Monoclinic Al3GaGeSb2Te from first principles

Al3GaGeSb2Te was derived from Ga4GeSb2Te (I-42m; itself a constructed crystal) by replacing 75% of the Ga by Al in an ordered pattern.

HSE06: hybrid DFT (our DFT code), gave the structure
r2SCAN: meta-GGA DFT (our DFT code), relaxed for itself
MACE-MPA-0: machine-learned potential, relaxed for itself

Computing times, on virtual CPUs of a shared AMD EPYC server
Method | k-points | One run
HSE06 (our DFT code) | 4×4×4 | 1.7 min on 2 CPUs
r2SCAN (our DFT code) | 5×5×5 | 98 s on 1 CPU
r2SCAN+D3(BJ) (our DFT code) | 5×5×5 | 60 s on 1 CPU
MACE-MPA-0 | n/a | under 1 s on 1 CPU
One run is the wall time to compute the 8-atom cell from scratch, at fixed geometry with those k-points, plus any analysis of its bands, orbitals and charges, which differs between methods. Semilocal runs correct the energies, forces and stresses of HSE06 (our DFT code) for a coarse k-mesh, and a single run's time leaves them out.

Spin-orbit coupling is left out of the properties listed below, though the crystal holds Sb and Te.

Property | HSE06 | r2SCAN | MACE-MPA-0
Band gap (eV) | 1.28 | 0.99 | n/a
Formation energy (eV/atom) | −0.270 | −0.256 | −0.156
Volume per atom (Å³) | 28.07 | 28.06 | 28.59
Bulk modulus (GPa) | n/a | n/a | 51
Harmonic-mean electron mass (m_e) | n/a | 0.160 | n/a
Harmonic-mean hole mass (m_e) | n/a | 0.20 | n/a

In HSE06 the gap is indirect. WC in the program Quantum ESPRESSO disagrees on the band gap, giving 0.59 eV. PBEsol in our DFT code disagrees on the band gap, giving 0.63 eV.

At 0 K, HSE06 finds no imaginary vibration at the zone centre.

{"space_group": "Cm (No. 8)", "abc_angstrom": [8.604, 8.587, 7.431], "angles": [90, 125.12, 90], "sites": [["Al", "2a", 0.6487, 0, 0.7584], ["Al", "4b", 0.1249, 0.2315, 0.2438], ["Ga", "2a", 0.0986, 0, 0.7521], ["Ge", "2a", 0.0001, 0, 0.0029], ["Sb", "4b", 0.0021, 0.2504, 0.5], ["Te", "2a", 0.4986, 0, 0.9989]]}

Al has 1 Ge at 2.47, 2 Sb at 2.66 and 1 Te at 2.74 Å; Ga has 1 Ge at 2.45, 2 Sb at 2.65 and 1 Te at 2.82 Å.